Relaxed structures from a DFT study of C on Al's site in InAl7N8 (Cm)

They can include metastable forms and reference structures, such as a clean host or a free molecule. Learned potentials proposed many of the starting structures, and made any amorphous part.

A periodic cell (Al27CIn4N32, charge -2, atomic moments summing to 0.6 μB), relaxed in r2SCAN:
64
Lattice="-5.0701 6.3149 5.4776 5.0701 6.3149 -5.4776 -5.1002 6.3149 -5.4806" pbc="T T T"
Al -0.059 11.024 -8.19
N -0.747 9.412 -7.482
Al -2.902 15.581 -7.371
Al -2.622 9.441 -7.319
Al -2.519 12.598 -7.314
N -0.675 12.397 -7.167
N 1.924 6.301 -5.46
In -0.047 9.526 -5.531
N 2.059 9.477 -5.49
N -2.988 12.631 -5.464
Al -0.044 12.6 -5.458
N -3.162 15.744 -5.467
N -3.143 9.481 -5.447
In -5.085 6.542 -5.292
Al -5.115 9.429 -5.349
N -0.62 7.767 -4.608
Al -2.505 7.859 -4.576
N -5.723 10.992 -4.484
Al -2.497 11.075 -4.536
Al -2.541 14.185 -4.522
N -5.741 14.327 -4.485
N -5.735 17.321 -4.482
Al 2.255 7.894 -4.443
N -0.638 11.158 -4.407
N -6.144 8.403 -3.96
N -2.672 7.876 -2.759
Al -4.932 11.141 -2.815
N -3.205 4.671 -2.744
Al -0.01 4.687 -2.728
N 1.888 4.689 -2.74
N 1.554 7.708 -2.702
Al -0.39 7.809 -2.74
C -6.147 8.793 -2.659
N -3.062 11.139 -2.744
Al -0.024 11.063 -2.662
Al -5.093 14.202 -2.742
N -3.173 14.221 -2.71
N -5.083 9.46 -2.132
N -0.768 6.15 -1.94
Al -2.583 9.471 -1.865
N -5.651 12.597 -1.854
N -0.657 12.637 -1.878
N -0.584 3.108 -1.773
Al -2.505 3.152 -1.822
Al -2.646 6.281 -1.846
N -0.586 9.506 -1.775
Al -7.587 12.561 -1.839
Al -2.524 12.66 -1.806
In 0.023 6.339 -0.069
In -5.073 9.41 -0.068
N -3.156 6.301 0.034
N -2.949 9.466 0.013
Al -0.043 9.511 0.035
N -8.007 12.572 -0.018
Al -5.099 12.582 -0.007
Al -2.524 7.883 0.937
Al -7.616 11.016 0.934
Al -2.517 11.038 0.945
Al -2.514 4.72 0.955
N -5.732 7.77 1.027
N -5.725 11.103 0.982
N -3.163 4.683 2.762
Al -5.065 7.849 2.788
N -3.156 7.831 2.755

A periodic cell (Al27CIn4N32, charge -1), relaxed in r2SCAN:
64
Lattice="-5.0701 6.3149 5.4776 5.0701 6.3149 -5.4776 -5.1002 6.3149 -5.4806" pbc="T T T"
Al -0.053 10.967 -8.17
N -0.724 9.374 -7.443
Al -2.607 9.465 -7.323
Al -2.438 12.59 -7.28
Al -2.564 15.718 -7.336
N -0.616 12.367 -7.15
N -2.962 6.313 -5.458
Al -0.019 6.29 -5.455
N -3.104 9.506 -5.483
In -0.007 9.484 -5.487
N -3.007 12.631 -5.457
N -3.136 15.775 -5.473
N 1.951 6.335 -5.42
N 2.117 9.458 -5.434
Al -0.063 12.588 -5.417
Al -5.109 15.778 -5.442
In -5.072 6.359 -5.33
Al -5.036 9.532 -5.306
Al -2.548 7.925 -4.56
N -0.675 7.772 -4.479
N -5.794 11.041 -4.515
Al -2.512 11.07 -4.512
Al -2.545 14.194 -4.511
N -5.74 14.31 -4.474
N -5.758 17.227 -4.457
Al 2.581 7.901 -4.442
N -0.644 11.135 -4.38
N -5.674 8.071 -4.273
C -4.813 8.754 -3.211
N -3.445 8.066 -2.816
Al -5.022 10.946 -2.829
N -3.196 4.684 -2.733
Al -0.055 4.745 -2.73
N 1.871 4.744 -2.716
N 1.883 7.833 -2.683
Al -0.03 7.866 -2.738
N -3.124 11.093 -2.698
Al 0.004 11.065 -2.654
Al -5.082 14.158 -2.728
N -3.163 14.224 -2.695
N -5.709 9.332 -2.101
N -0.863 6.342 -2.032
Al -2.841 6.354 -1.861
N -0.664 12.643 -1.853
Al -2.48 3.158 -1.793
N -0.561 3.159 -1.758
N -0.596 9.448 -1.805
Al -2.518 9.514 -1.835
Al -7.559 12.599 -1.821
N -5.635 12.555 -1.83
Al -2.561 12.654 -1.789
In -0.019 6.346 -0.108
In -5.077 9.369 -0.093
N -3.188 6.331 0.037
N -2.967 9.465 -0.001
Al -2.545 4.759 0.95
Al -7.595 11.033 0.948
Al -2.525 7.887 0.955
Al -2.541 11.043 0.965
N -5.711 11.097 0.964
N -5.743 7.758 1.058
N -3.144 4.716 2.788
Al -5.069 7.879 2.8
N -3.154 7.853 2.768

A periodic cell (Al55CIn8N64, charge +1), relaxed in r2SCAN:
128
Lattice="-10.1702 -6.3149 -0.003 10.1702 -6.3149 0.003 0.0301 -6.3149 10.9582" pbc="T T T"
N -2.91 -9.488 0.04
Al 0.021 -9.388 0.016
N 1.937 -9.425 0
N -8.069 -6.301 0.001
Al -5.13 -6.298 0.033
N -3.174 -6.304 0.029
Al 5.093 -6.291 0.04
N -2.974 -3.153 0.008
Al -0.024 -3.147 0.038
N 1.928 -3.147 0.024
In 0.001 -12.61 0.08
N 7.076 -6.282 0.059
Al 2.504 -11.018 0.884
Al -7.626 -7.889 0.948
Al 2.583 -7.85 0.936
Al -2.518 -11.035 1.036
N -0.65 -7.967 1
Al -2.534 -7.87 0.952
Al 7.63 -7.901 0.98
N -5.743 -7.773 1.003
N 4.451 -7.761 1.006
N -5.805 -4.825 1.018
N 4.448 -4.833 1.019
Al -2.545 -4.729 0.959
Al 2.566 -4.717 0.952
N -0.666 -4.617 1.018
N -0.667 -1.69 1.027
N -0.498 -10.844 1.275
C 0.153 -10.562 2.485
N 1.554 -10.864 2.661
N -8.287 -7.919 2.74
Al 0.045 -7.851 2.701
N 1.925 -7.864 2.742
N -3.166 -11.1 2.79
Al 5.046 -11.058 2.751
Al -5.127 -7.854 2.753
N -3.166 -7.893 2.767
Al 5.076 -7.87 2.757
N 6.974 -7.899 2.774
Al 10.124 -7.944 2.793
N -3.211 -4.771 2.763
Al 5.082 -4.754 2.766
Al -0.002 -4.736 2.752
N 1.912 -4.71 2.757
N -0.524 -9.653 3.318
N -5.915 -6.276 3.49
N 4.381 -6.309 3.527
N -0.725 -3.226 3.529
Al -7.582 -9.462 3.649
Al -2.604 -9.517 3.609
Al -2.436 -12.678 3.69
Al 2.328 -12.646 3.658
N -5.653 -9.46 3.656
N 4.459 -9.474 3.651
Al 7.565 -9.488 3.662
Al 2.556 -9.394 3.665
N -0.575 -6.357 3.665
Al -2.501 -6.319 3.657
Al 2.506 -6.281 3.657
N -0.598 -12.811 3.764
In 5.073 -12.612 5.44
In 0.016 -9.53 5.425
Al -0.049 -12.674 5.516
In -5.065 -12.631 5.481
N -2.969 -12.64 5.512
N 1.92 -12.615 5.51
N -8.045 -9.46 5.476
Al -5.079 -9.464 5.499
N -3.086 -9.476 5.467
N 2.115 -9.464 5.476
Al 5.06 -9.47 5.518
N 7.009 -9.48 5.511
In 10.177 -9.473 5.482
N -2.973 -6.317 5.478
Al 0.003 -6.321 5.519
N 1.948 -6.304 5.502
Al 2.567 -14.2 6.425
Al -2.522 -11.067 6.436
Al 7.64 -11.056 6.438
Al -7.599 -11.033 6.424
Al 2.554 -11.045 6.435
Al -2.513 -7.889 6.423
Al 2.554 -7.885 6.438
Al -2.531 -14.218 6.45
N -0.658 -14.132 6.543
N -0.648 -11.173 6.486
N -5.719 -10.922 6.482
N 4.432 -10.935 6.496
N -5.715 -7.996 6.478
N 4.428 -8.006 6.498
N -0.627 -7.814 6.463
N -0.648 -4.867 6.504
Al 0.016 -14.188 8.25
N 1.933 -14.173 8.237
N -8.239 -11.054 8.234
Al 0.008 -11.063 8.227
N 1.924 -11.059 8.24
Al -5.076 -11.025 8.227
N -3.163 -11.026 8.241
Al 5.101 -11.026 8.235
Al -5.059 -7.897 8.223
N -3.14 -7.9 8.239
Al 0.009 -7.88 8.239
N 1.921 -7.87 8.243
Al 5.086 -7.907 8.241
Al 0.02 -4.755 8.241
N -3.17 -14.233 8.265
N 7.019 -11.03 8.254
N -0.698 -12.624 8.998
N -5.765 -9.457 8.991
N 4.4 -9.47 9.014
Al -2.47 -15.79 9.143
Al 2.523 -15.766 9.103
Al -7.571 -12.622 9.12
N -5.652 -12.618 9.141
Al -2.589 -12.625 9.131
Al 2.628 -12.614 9.125
N 4.554 -12.621 9.149
Al 7.61 -12.619 9.145
Al -2.474 -9.47 9.133
N -0.555 -9.471 9.145
Al 2.507 -9.467 9.134
N -0.665 -6.303 9.053
N -0.545 -15.8 9.178
In 0.054 -12.583 10.932
In -5.05 -9.465 10.949
In -5.016 -15.777 10.956
N 2.161 -12.604 10.955

A periodic cell (Al55CIn8N64, charge -1), relaxed in r2SCAN:
128
Lattice="-10.1702 -6.3149 -0.003 10.1702 -6.3149 0.003 0.0301 -6.3149 10.9582" pbc="T T T"
N -3 -9.476 0.029
N 1.96 -9.454 0.018
N -8.076 -6.28 0.02
Al -5.111 -6.305 0.021
N -3.174 -6.299 0.007
N 2.121 -6.303 0.001
Al 5.049 -6.309 0.035
N 7.007 -6.305 0.038
N -2.955 -3.14 0.001
Al -0.036 -3.115 0.037
N 1.918 -3.143 0.025
In -0.007 -12.515 0.133
Al 0.041 -9.385 0.117
Al -2.567 -7.865 0.936
N -0.709 -7.876 0.937
Al -2.666 -11.054 1.021
Al 2.583 -11.031 1
Al -7.649 -7.87 0.968
Al 2.564 -7.881 0.96
Al 7.635 -7.887 0.977
N -5.765 -7.765 1.005
N 4.435 -7.77 1.017
N -5.702 -4.839 0.977
N 4.411 -4.844 1.014
Al -2.558 -4.725 0.961
Al 2.534 -4.725 0.957
N -0.673 -4.584 1.012
N -0.659 -1.647 1.023
N -0.795 -10.808 1.206
C -0.178 -10.026 2.176
Al 0.044 -7.941 2.643
N -3.204 -7.897 2.748
N -3.269 -11.124 2.797
Al 5.009 -11.081 2.764
N 2.168 -11.032 2.776
N -8.27 -7.927 2.763
Al -5.118 -7.88 2.753
N 1.93 -7.894 2.763
Al 5.083 -7.876 2.768
N 6.979 -7.893 2.762
Al 10.138 -7.922 2.804
N -3.201 -4.774 2.762
Al -0.018 -4.752 2.751
Al 5.016 -4.779 2.775
N 1.901 -4.725 2.762
N -0.844 -9.566 3.32
N -5.784 -6.353 3.542
N 4.348 -6.332 3.538
N -0.721 -3.228 3.518
Al 2.456 -12.611 3.648
Al -2.727 -9.525 3.624
Al 2.625 -9.492 3.633
N -0.57 -6.373 3.64
Al -2.501 -6.335 3.638
Al -2.446 -12.669 3.684
Al -7.602 -9.467 3.655
N -5.675 -9.482 3.666
N 4.552 -9.45 3.688
Al 7.561 -9.49 3.652
Al 2.473 -6.317 3.661
N -0.635 -12.849 3.795
In 0.012 -9.543 5.306
Al -0.027 -12.671 5.5
N -2.989 -12.639 5.517
N 1.941 -12.637 5.524
N -8.056 -9.473 5.489
Al -5.119 -9.475 5.517
N -3.155 -9.477 5.492
N 2.109 -9.471 5.466
Al 5.087 -9.469 5.521
N 7.037 -9.48 5.523
In 10.161 -9.467 5.476
In -5.061 -6.317 5.476
N -2.94 -6.323 5.484
Al -0.019 -6.339 5.502
N 1.93 -6.314 5.51
In 5.088 -6.322 5.485
Al -2.519 -14.21 6.45
Al 2.55 -14.205 6.436
Al -2.531 -11.062 6.425
Al 2.551 -11.054 6.417
Al 7.658 -11.06 6.443
Al -7.628 -11.048 6.435
Al -2.509 -7.906 6.42
Al 2.537 -7.902 6.43
N -0.625 -7.847 6.449
N -0.652 -11.151 6.452
N -5.749 -10.939 6.495
N 4.438 -10.937 6.495
N -5.735 -8.007 6.497
N 4.419 -8.015 6.502
N -0.635 -4.872 6.514
N -0.649 -14.125 6.554
N -8.25 -11.058 8.247
N 1.917 -11.062 8.235
Al -5.087 -11.032 8.232
N -3.17 -11.024 8.237
Al 0.002 -11.048 8.193
Al 5.092 -11.029 8.234
Al -5.071 -7.907 8.228
N -3.148 -7.901 8.237
Al 0.002 -7.873 8.233
N 1.912 -7.867 8.245
Al 5.077 -7.911 8.238
Al 0.008 -17.377 8.266
N -3.175 -14.232 8.262
Al 0.008 -14.197 8.268
N 1.924 -14.187 8.255
N 7.013 -11.032 8.256
N -0.703 -12.604 8.966
N -5.768 -9.464 8.995
N 4.378 -9.475 9
Al 2.514 -15.78 9.134
Al -7.586 -12.62 9.143
N -5.661 -12.629 9.137
Al -2.589 -12.623 9.122
Al 2.608 -12.622 9.126
N 4.531 -12.627 9.141
Al 7.6 -12.623 9.15
Al -2.475 -9.469 9.13
N -0.558 -9.466 9.136
Al 2.488 -9.467 9.129
N -0.675 -6.304 9.074
Al -2.475 -15.787 9.162
N -0.549 -15.79 9.207
In 0.04 -12.539 10.903
In -5.035 -9.456 10.95
In 5.088 -9.457 10.956

A periodic cell (Al55CIn8N64, charge -2, atomic moments summing to 0.6 μB), relaxed in r2SCAN:
128
Lattice="-10.1702 -6.3149 -0.003 10.1702 -6.3149 0.003 0.0301 -6.3149 10.9582" pbc="T T T"
N -3.035 -9.461 0.016
N 1.958 -9.452 0.019
N -8.087 -6.283 0.022
Al -5.115 -6.308 0.016
N 2.115 -6.304 0.002
Al 5.048 -6.307 0.038
N 6.996 -6.303 0.035
N -2.96 -3.136 0
Al -0.046 -3.122 0.041
N 1.912 -3.147 0.026
In -0.026 -12.511 0.159
Al 0.017 -9.396 0.176
Al -2.582 -7.862 0.929
N -0.737 -7.856 0.923
N -5.696 -4.839 0.949
Al -2.643 -11.033 1.003
Al 2.585 -11.028 0.994
Al -7.661 -7.867 0.97
Al 2.555 -7.885 0.966
Al 7.635 -7.883 0.976
N -5.779 -7.761 1.009
N 4.429 -7.765 1.021
N 4.402 -4.844 1.016
Al -2.58 -4.726 0.969
Al 2.526 -4.728 0.96
N -0.688 -4.587 1.014
N -0.662 -1.668 1.028
N -0.809 -10.808 1.137
C -0.094 -10.076 2.203
Al 0.019 -7.999 2.623
N -3.219 -7.892 2.736
N -3.261 -11.11 2.788
Al 4.905 -11.085 2.771
N 2.385 -11.046 2.796
N -8.274 -7.93 2.769
Al -5.114 -7.895 2.752
N 1.926 -7.89 2.764
Al 5.086 -7.866 2.77
N 6.98 -7.884 2.761
Al 10.132 -7.929 2.806
N -3.239 -4.773 2.764
Al -0.033 -4.764 2.753
Al 5.026 -4.775 2.772
N 1.889 -4.725 2.763
N -0.85 -9.52 3.355
N 4.344 -6.322 3.536
N -0.734 -3.234 3.52
Al -2.695 -9.507 3.616
Al 2.633 -9.473 3.645
Al 7.541 -9.496 3.647
N -5.762 -6.396 3.573
N -0.578 -6.374 3.638
Al -2.511 -6.334 3.628
Al -2.44 -12.653 3.674
Al 2.489 -12.631 3.664
Al -7.606 -9.473 3.656
N -5.684 -9.492 3.666
N 4.564 -9.418 3.707
Al 2.463 -6.318 3.658
N -0.632 -12.856 3.801
In -0.003 -9.564 5.291
Al -0.027 -12.674 5.505
N -2.992 -12.636 5.512
N 1.942 -12.642 5.531
N -8.064 -9.475 5.491
Al -5.12 -9.476 5.515
N -3.165 -9.474 5.493
N 2.105 -9.472 5.474
Al 5.089 -9.464 5.527
N 7.037 -9.481 5.528
In 10.151 -9.475 5.476
Al -0.03 -6.35 5.495
In -5.045 -6.323 5.493
N -2.931 -6.325 5.487
N 1.926 -6.316 5.51
In 5.084 -6.323 5.482
Al -2.52 -14.208 6.446
Al 2.545 -14.209 6.442
Al -7.636 -11.052 6.437
Al -2.532 -11.059 6.421
Al 2.549 -11.052 6.417
Al 7.661 -11.062 6.446
Al -2.504 -7.911 6.42
Al 2.527 -7.904 6.432
N -0.656 -11.165 6.467
N -5.756 -10.94 6.495
N 4.437 -10.936 6.496
N -5.741 -8.013 6.502
N 4.413 -8.012 6.505
N -0.624 -7.856 6.455
N -0.634 -4.879 6.519
N -0.65 -14.129 6.556
N -8.255 -11.061 8.25
Al -0.003 -11.053 8.197
N 1.914 -11.064 8.237
Al -5.095 -11.032 8.232
N -3.177 -11.024 8.235
Al 5.089 -11.029 8.236
Al -5.076 -7.91 8.231
N -3.153 -7.902 8.237
Al -0.006 -7.873 8.234
N 1.906 -7.869 8.249
Al 5.071 -7.911 8.238
Al -0.001 -17.379 8.278
N -3.182 -14.229 8.256
Al -0.001 -14.205 8.275
N 1.918 -14.189 8.258
N 7.009 -11.033 8.256
N -0.708 -12.607 8.967
N -5.777 -9.465 8.995
N 4.367 -9.476 8.996
Al 2.502 -15.781 9.142
Al -7.597 -12.622 9.149
N -5.671 -12.632 9.132
Al -2.593 -12.622 9.122
Al 2.601 -12.625 9.129
N 4.524 -12.627 9.142
Al -2.479 -9.469 9.131
N -0.563 -9.471 9.138
Al 2.48 -9.468 9.129
N -0.678 -6.313 9.078
Al -2.477 -15.784 9.165
N -0.556 -15.789 9.206
Al 7.6 -12.624 9.153
In 0.031 -12.539 10.906
In 5.132 -15.764 10.953
N -3.157 -12.609 10.956
In 5.067 -9.455 10.957

A periodic cell (Al55CIn8N64, atomic moments summing to 0.6 μB), relaxed in r2SCAN:
128
Lattice="-10.1702 -6.3149 -0.003 10.1702 -6.3149 0.003 0.0301 -6.3149 10.9582" pbc="T T T"
In -5.042 -9.466 0.002
N -2.917 -9.489 0.038
Al 0.018 -9.403 0.037
N 1.946 -9.422 0.001
N -8.068 -6.297 0.01
Al -5.129 -6.301 0.035
N -3.174 -6.308 0.03
Al 5.095 -6.293 0.043
N -2.973 -3.157 0.008
Al -0.023 -3.149 0.041
N 1.93 -3.149 0.025
In -0.007 -12.596 0.108
N 7.066 -6.289 0.055
Al 2.507 -11.008 0.914
Al 2.579 -7.854 0.942
Al -2.481 -11.041 1.036
N -0.652 -7.954 0.994
Al -7.629 -7.886 0.954
Al -2.53 -7.876 0.956
Al 7.632 -7.901 0.979
N -5.744 -7.777 1.004
N 4.45 -7.761 1.009
N -5.792 -4.829 1.014
N 4.447 -4.835 1.023
Al -2.544 -4.733 0.961
Al 2.568 -4.718 0.957
N -0.665 -4.618 1.018
N -0.667 -1.702 1.029
N -0.517 -10.822 1.21
C 0.177 -10.503 2.454
N 1.612 -10.879 2.674
N -8.288 -7.926 2.742
Al 0.036 -7.877 2.707
N 1.928 -7.861 2.743
N -3.159 -11.101 2.79
Al 5.045 -11.063 2.752
Al -5.126 -7.856 2.757
N -3.17 -7.896 2.771
Al 5.077 -7.871 2.76
N 6.974 -7.901 2.773
N -3.209 -4.774 2.764
Al 5.095 -4.752 2.768
Al -0.003 -4.747 2.755
N 1.912 -4.712 2.759
Al -0.045 -1.643 2.794
N -0.556 -9.587 3.34
N -5.92 -6.278 3.487
N 4.383 -6.308 3.528
N -0.726 -3.241 3.531
Al 2.289 -12.611 3.64
Al -2.555 -9.523 3.614
Al 2.556 -9.415 3.644
Al -2.425 -12.678 3.69
Al -7.584 -9.46 3.651
N -5.656 -9.463 3.659
N 4.47 -9.473 3.655
Al 7.566 -9.49 3.662
N -0.573 -6.352 3.667
Al -2.497 -6.325 3.656
Al 2.505 -6.287 3.656
N -0.603 -12.863 3.796
In 5.067 -12.616 5.433
In 0.008 -9.545 5.404
Al -0.047 -12.682 5.527
In -5.066 -12.632 5.482
N -2.972 -12.641 5.516
N 1.921 -12.62 5.518
N -8.048 -9.464 5.48
Al -5.076 -9.466 5.5
N -3.096 -9.478 5.475
N 2.116 -9.468 5.471
Al 5.059 -9.472 5.517
N 7.011 -9.481 5.513
In 10.172 -9.473 5.482
N -2.975 -6.32 5.481
Al 0 -6.328 5.518
N 1.949 -6.307 5.504
Al 2.564 -14.201 6.425
Al -2.52 -11.067 6.437
Al 7.643 -11.06 6.439
Al -7.603 -11.036 6.428
Al 2.552 -11.047 6.432
Al -2.511 -7.895 6.424
Al 2.549 -7.894 6.435
Al -2.529 -14.218 6.452
N -0.648 -11.18 6.497
N -5.722 -10.924 6.485
N 4.433 -10.938 6.497
N -5.716 -7.998 6.479
N 4.427 -8.008 6.5
N -0.624 -7.823 6.466
N -0.645 -4.871 6.508
N -0.658 -14.138 6.556
N 1.935 -14.174 8.241
N -8.24 -11.056 8.239
Al 0.009 -11.066 8.23
N 1.926 -11.06 8.243
Al -5.078 -11.027 8.23
N -3.164 -11.029 8.245
Al 5.103 -11.028 8.235
Al -5.059 -7.899 8.223
N -3.14 -7.903 8.241
Al 0.009 -7.881 8.242
N 1.922 -7.873 8.245
Al 5.085 -7.909 8.242
Al 0.017 -4.757 8.25
N -3.171 -14.233 8.267
Al 0.017 -14.193 8.259
N 7.021 -11.033 8.255
N -0.696 -12.625 9.002
N -5.764 -9.459 8.991
N 4.4 -9.473 9.015
Al -2.465 -15.79 9.148
Al 2.521 -15.767 9.112
Al -7.576 -12.622 9.131
N -5.653 -12.621 9.142
Al -2.587 -12.628 9.135
Al 2.629 -12.615 9.127
N 4.553 -12.622 9.149
Al 7.614 -12.623 9.149
Al -2.473 -9.473 9.136
N -0.554 -9.474 9.148
Al 2.509 -9.469 9.136
N -0.663 -6.309 9.061
N -0.543 -15.797 9.175
In 0.059 -12.586 10.935
In 5.119 -15.779 10.954
N 2.167 -12.602 10.956

A periodic cell (Al27CIn4N32, charge +1), relaxed in r2SCAN:
64
Lattice="-5.0701 6.3149 5.4776 5.0701 6.3149 -5.4776 -5.1002 6.3149 -5.4806" pbc="T T T"
Al -0.021 11.065 -8.253
N -0.535 12.898 -7.456
N -0.726 9.516 -7.435
Al -2.624 9.483 -7.305
Al -2.518 12.682 -7.345
Al -2.616 15.726 -7.344
N 2.147 9.439 -5.451
In 0.013 9.456 -5.471
N -2.955 12.635 -5.508
N -3.149 15.778 -5.49
In -5.103 6.333 -5.44
Al -0.046 6.313 -5.434
N 1.932 6.331 -5.435
Al -5.101 9.478 -5.383
N -3.174 9.48 -5.45
N -0.74 7.783 -4.465
Al -2.624 7.891 -4.543
Al 2.55 7.884 -4.461
N -5.759 10.953 -4.476
Al -2.532 11.063 -4.545
N -0.647 11.193 -4.508
Al -2.548 14.208 -4.527
N -5.745 14.312 -4.479
N -5.762 17.244 -4.492
N -5.659 7.987 -4.172
C -5.114 7.931 -2.753
Al -5.079 10.99 -2.763
N -3.194 4.703 -2.725
Al -0.036 4.752 -2.718
N 1.9 4.775 -2.708
N -3.513 7.911 -2.738
Al -0.065 7.879 -2.736
N 1.835 7.871 -2.722
N -3.184 11.044 -2.732
Al -0.027 11.065 -2.729
Al -5.108 14.225 -2.727
N -3.193 14.226 -2.719
N -5.688 9.2 -2.107
N -0.8 6.329 -1.986
N -0.711 12.636 -1.932
Al -2.499 3.143 -1.819
N -0.572 3.142 -1.768
Al -2.702 6.31 -1.836
Al -2.581 9.482 -1.831
N -0.653 9.46 -1.847
Al -7.592 12.609 -1.825
N -5.666 12.577 -1.814
Al -2.611 12.639 -1.823
In -5.086 9.432 -0.054
N -3.161 6.318 0.024
In 0.012 6.315 -0.045
Al -5.091 6.383 0.02
N -2.98 9.47 0.004
Al -0.031 9.464 0.004
N -8.068 12.618 0.004
Al -7.618 11.038 0.936
Al -2.536 4.735 0.95
N -5.742 7.798 1.033
Al -2.527 7.897 0.954
Al -2.542 11.046 0.952
N -5.731 11.127 0.989
N -3.154 4.72 2.768
Al -5.075 7.878 2.771
N -3.155 7.871 2.769

A periodic cell (Al27CIn4N32, charge -1), relaxed in r2SCAN:
64
Lattice="-5.0701 6.3149 5.4776 5.0701 6.3149 -5.4776 -5.1002 6.3149 -5.4806" pbc="T T T"
Al -0.016 11.071 -8.258
N -0.653 12.753 -7.516
N -0.727 9.545 -7.436
Al -2.623 9.479 -7.29
Al -2.632 12.656 -7.338
Al -2.835 15.704 -7.328
In -5.078 6.319 -5.467
N -2.979 6.32 -5.467
N 1.918 6.298 -5.464
In 0.01 9.493 -5.482
N -2.95 12.657 -5.483
N -3.197 15.806 -5.451
N -3.172 9.476 -5.427
N 2.134 9.462 -5.437
In -5.075 12.585 -5.403
Al -5.115 9.431 -5.289
N -0.656 7.783 -4.534
Al -2.529 7.893 -4.494
Al 2.412 7.858 -4.483
Al -2.512 11.078 -4.538
N -0.631 11.238 -4.526
N -5.738 14.317 -4.464
Al -2.503 14.258 -4.548
N -5.758 17.259 -4.49
N -5.732 10.899 -4.32
N -5.812 7.868 -4.225
C -5.77 7.74 -2.77
N -3.188 4.726 -2.695
Al -0.022 4.725 -2.678
N 1.89 4.739 -2.707
N 1.67 7.816 -2.745
N -2.906 7.927 -2.699
Al -0.215 7.85 -2.723
N -3.094 11.092 -2.748
Al -0.023 11.117 -2.742
Al -5.089 14.283 -2.726
N -3.161 14.264 -2.721
Al -5.017 11.05 -2.562
N -6.18 8.78 -2.117
N -0.692 12.688 -1.958
N -0.706 6.253 -1.867
Al -2.485 3.173 -1.797
Al -2.59 6.342 -1.82
Al -2.498 9.489 -1.821
N -0.549 9.532 -1.823
Al -7.574 12.645 -1.818
N -5.671 12.729 -1.824
Al -2.583 12.665 -1.833
N -0.567 3.13 -1.707
In -5.062 9.615 -0.303
N -3.148 6.309 0.038
Al -5.088 6.432 -0.017
N -2.901 9.461 0.031
Al -0.048 9.476 0.027
Al -5.119 12.586 0.025
Al -2.514 4.733 0.997
N -5.687 7.908 0.955
Al -2.529 7.905 0.956
Al -2.541 11.03 0.953
Al -7.605 11.056 0.965
N -5.754 11.161 1.089
Al -5.069 7.929 2.728
N -3.172 4.757 2.785
N -3.16 7.888 2.772

A periodic cell (Al27CIn4N32, charge +1), relaxed in HSE06:
64
Lattice="-5.0701 6.3149 5.4776 5.0701 6.3149 -5.4776 -5.1002 6.3149 -5.4806" pbc="T T T"
Al -0.057 10.991 -8.167
N -0.721 9.397 -7.421
Al -2.605 9.472 -7.323
Al -2.446 12.581 -7.276
Al -2.609 15.726 -7.347
N -0.613 12.426 -7.182
N -2.976 6.314 -5.463
N -3.153 9.502 -5.468
In 0.012 9.485 -5.474
Al -5.066 9.556 -5.469
N -3.012 12.63 -5.462
N -3.117 15.776 -5.495
In -5.068 6.341 -5.371
Al -0.02 6.314 -5.427
N 1.968 6.352 -5.412
N 2.148 9.453 -5.439
Al -0.058 12.589 -5.437
Al -5.113 15.782 -5.441
Al -2.568 7.916 -4.591
N -0.699 7.792 -4.461
N -5.735 10.977 -4.483
Al -2.516 11.08 -4.523
Al -2.545 14.192 -4.522
N -5.738 14.31 -4.472
N -5.751 17.249 -4.46
Al 2.553 7.912 -4.44
N -0.645 11.138 -4.394
N -5.58 8.092 -4.196
C -4.926 8.389 -3.002
N -3.541 8.074 -2.819
Al -5.038 11.092 -2.777
N -3.193 4.691 -2.738
N 1.867 4.745 -2.714
Al -0.048 4.756 -2.748
N 1.893 7.841 -2.688
Al -0.034 7.868 -2.727
N -3.156 11.08 -2.703
Al 0.004 11.067 -2.671
Al -5.086 14.195 -2.727
N -3.17 14.223 -2.706
N -5.6 9.275 -2.161
N -0.843 6.336 -2.011
N -0.668 12.65 -1.866
Al -2.499 3.148 -1.816
N -0.576 3.152 -1.793
Al -2.765 6.289 -1.829
Al -2.522 9.541 -1.806
N -0.608 9.452 -1.811
Al -7.578 12.618 -1.821
N -5.651 12.583 -1.802
Al -2.563 12.664 -1.795
In -0.01 6.343 -0.08
In -5.056 9.393 -0.064
N -3.16 6.319 0.032
N -2.965 9.472 0.005
Al -7.598 11.035 0.939
N -5.713 11.105 0.949
Al -2.52 4.745 0.954
N -5.737 7.77 1.021
Al -2.52 7.891 0.958
Al -2.535 11.049 0.975
N -3.122 4.718 2.782
Al -5.069 7.871 2.765
N -3.158 7.861 2.766

A periodic cell (Al27CIn4N32, net moment 1 μB), relaxed in HSE06:
64
Lattice="-5.0701 6.3149 5.4776 5.0701 6.3149 -5.4776 -5.1002 6.3149 -5.4806" pbc="T T T"
Al -0.074 10.969 -8.163
N -0.738 9.377 -7.417
Al -2.623 9.467 -7.314
Al -2.452 12.571 -7.271
Al -2.578 15.712 -7.336
N -0.628 12.377 -7.15
N -2.989 6.315 -5.452
N -3.16 9.494 -5.465
In -0.003 9.477 -5.471
N -3.024 12.622 -5.455
N -3.135 15.768 -5.478
Al -0.03 6.3 -5.43
N 1.949 6.332 -5.416
N 2.128 9.442 -5.434
Al -5.087 9.531 -5.44
Al -0.07 12.573 -5.416
Al -5.121 15.771 -5.438
In -5.09 6.343 -5.343
Al -2.577 7.919 -4.555
N -0.7 7.778 -4.464
N -5.755 10.984 -4.488
Al -2.534 11.064 -4.514
Al -2.561 14.183 -4.513
N -5.756 14.299 -4.47
N -5.771 17.228 -4.455
Al 2.572 7.895 -4.436
N -0.66 11.122 -4.375
N -5.622 8.104 -4.258
C -4.92 8.441 -3.031
N -3.501 8.05 -2.802
Al -5.063 11.056 -2.771
N -3.212 4.68 -2.73
Al -0.069 4.745 -2.748
N 1.85 4.738 -2.712
N 1.886 7.827 -2.681
Al -0.041 7.859 -2.726
N -3.169 11.072 -2.7
Al -0.004 11.056 -2.652
Al -5.102 14.176 -2.724
N -3.184 14.213 -2.696
N -5.649 9.336 -2.137
N -0.857 6.328 -2.012
N -0.677 12.639 -1.851
Al -2.513 3.146 -1.808
N -0.593 3.149 -1.791
Al -2.813 6.319 -1.844
N -0.612 9.441 -1.802
Al -2.534 9.51 -1.829
Al -7.593 12.609 -1.811
N -5.666 12.58 -1.801
Al -2.575 12.645 -1.793
In -0.026 6.333 -0.085
In -5.083 9.374 -0.077
N -3.177 6.31 0.043
N -2.983 9.457 -0.004
Al -7.617 11.032 0.948
N -5.73 11.092 0.948
Al -2.534 4.737 0.959
N -5.754 7.756 1.037
Al -2.541 7.884 0.962
Al -2.556 11.031 0.972
N -3.136 4.708 2.792
Al -5.086 7.866 2.779
N -3.173 7.855 2.775
